Relaxed structures: Pt(001) on CaF2(111) (fluorite structure)

The metal film is strained to fit the substrate, and the learned potential PET-MAD placed it. DFT then relaxed the substrate's upper half and the film's two nearest planes, with the rest of the film rigid.

The substrate's slab alone (30 Ca and 60 F atoms), relaxed in r2SCAN+rVV10:
90
Lattice="5.7447 3.3167 0 -9.5745 16.5835 0 0 0 26.9514" pbc="T T F"
F 0.005 2.212 5.5
F 3.834 2.212 5.5
F -1.91 5.528 5.5
F 1.919 5.528 5.5
F -3.825 8.845 5.5
F 0.005 8.845 5.5
F -5.74 12.162 5.5
F -1.91 12.162 5.5
F -7.655 15.478 5.5
F -3.825 15.478 5.5
Ca 0.001 4.42 6.313
Ca 3.831 4.42 6.313
Ca -1.914 7.737 6.313
Ca 1.916 7.737 6.313
Ca -3.829 11.054 6.313
Ca 0.001 11.054 6.313
Ca -5.743 14.371 6.313
Ca -1.914 14.371 6.313
Ca -7.658 17.687 6.313
Ca -3.829 17.687 6.313
F 0.002 0 7.116
F -1.913 3.316 7.116
F 1.917 3.316 7.116
F -3.827 6.633 7.116
F 0.002 6.633 7.116
F -5.742 9.95 7.116
F -1.913 9.95 7.116
F -7.657 13.266 7.116
F -3.827 13.267 7.116
F -5.742 16.583 7.116
F 1.915 1.105 8.659
F 0.001 4.422 8.659
F 3.83 4.422 8.659
F -1.914 7.739 8.659
F 1.916 7.739 8.659
F -3.829 11.056 8.659
F 0.001 11.055 8.659
F -5.744 14.372 8.659
F -1.914 14.372 8.659
F -3.829 17.689 8.659
Ca 0 0 9.454
Ca -1.915 3.317 9.454
Ca 1.915 3.317 9.454
Ca -3.83 6.633 9.454
Ca 0 6.633 9.454
Ca -5.745 9.95 9.454
Ca -1.915 9.95 9.454
Ca -7.66 13.267 9.454
Ca -3.83 13.267 9.454
Ca -5.745 16.584 9.454
F 0 2.211 10.252
F 3.83 2.211 10.252
F -1.915 5.528 10.252
F 1.915 5.528 10.252
F -3.83 8.845 10.252
F 0 8.845 10.252
F -5.745 12.161 10.252
F -1.915 12.161 10.252
F -7.66 15.478 10.252
F -3.83 15.478 10.252
F 1.913 3.314 11.797
F 5.743 3.314 11.797
F -0.002 6.631 11.797
F 3.828 6.631 11.797
F -1.917 9.947 11.797
F 1.913 9.947 11.797
F -3.832 13.264 11.797
F -0.002 13.264 11.797
F -5.746 16.581 11.797
F -1.917 16.581 11.797
Ca -0.004 2.21 12.597
Ca 3.825 2.21 12.597
Ca -1.919 5.526 12.597
Ca 1.91 5.526 12.597
Ca -3.834 8.843 12.597
Ca -0.004 8.843 12.597
Ca -5.749 12.16 12.597
Ca -1.919 12.16 12.597
Ca -7.664 15.476 12.597
Ca -3.834 15.476 12.597
F 1.911 1.103 13.413
F -0.004 4.42 13.413
F 3.826 4.42 13.413
F -1.919 7.736 13.413
F 1.911 7.736 13.413
F -3.833 11.053 13.413
F -0.004 11.053 13.413
F -5.748 14.37 13.413
F -1.919 14.37 13.413
F -3.833 17.686 13.413

The strained film alone (60 Pt atoms), relaxed in r2SCAN+rVV10:
60
Lattice="5.7447 3.3167 0 -9.5745 16.5835 0 0 0 26.9514" pbc="T T F"
Pt -0.203 2.162 16.047
Pt 3.882 3.046 16.047
Pt 1.456 4.594 16.047
Pt -0.969 6.142 16.047
Pt 3.116 7.026 16.047
Pt -3.395 7.69 16.047
Pt 0.69 8.574 16.047
Pt -1.735 10.122 16.047
Pt -4.161 11.67 16.047
Pt -0.076 12.554 16.047
Pt -6.586 13.218 16.047
Pt -2.501 14.102 16.047
Pt -4.927 15.65 16.047
Pt -7.352 17.198 16.047
Pt -3.267 18.082 16.047
Pt 0.181 0.173 17.802
Pt 1.84 2.605 17.802
Pt -0.585 4.153 17.802
Pt 3.5 5.037 17.802
Pt -3.011 5.7 17.802
Pt 1.074 6.585 17.802
Pt -1.351 8.133 17.802
Pt -3.777 9.68 17.802
Pt 0.308 10.565 17.802
Pt -6.202 11.228 17.802
Pt -2.117 12.113 17.802
Pt -4.543 13.66 17.802
Pt -6.968 15.208 17.802
Pt -2.883 16.093 17.802
Pt -5.309 17.64 17.802
Pt -0.201 2.164 19.565
Pt 3.885 3.049 19.565
Pt 1.459 4.597 19.565
Pt -0.967 6.144 19.565
Pt 3.119 7.029 19.565
Pt -3.392 7.692 19.565
Pt 0.693 8.577 19.565
Pt -1.732 10.124 19.565
Pt -4.158 11.672 19.565
Pt -0.073 12.557 19.565
Pt -6.584 13.22 19.565
Pt -2.498 14.104 19.565
Pt -4.924 15.652 19.565
Pt -7.35 17.2 19.565
Pt -3.264 18.085 19.565
Pt 0.182 0.174 21.528
Pt 1.842 2.607 21.528
Pt -0.584 4.154 21.528
Pt 3.502 5.039 21.528
Pt -3.009 5.702 21.528
Pt 1.076 6.587 21.528
Pt -1.349 8.134 21.528
Pt -3.775 9.682 21.528
Pt 0.31 10.567 21.528
Pt -6.201 11.23 21.528
Pt -2.115 12.114 21.528
Pt -4.541 13.662 21.528
Pt -6.966 15.21 21.528
Pt -2.881 16.094 21.528
Pt -5.307 17.642 21.528
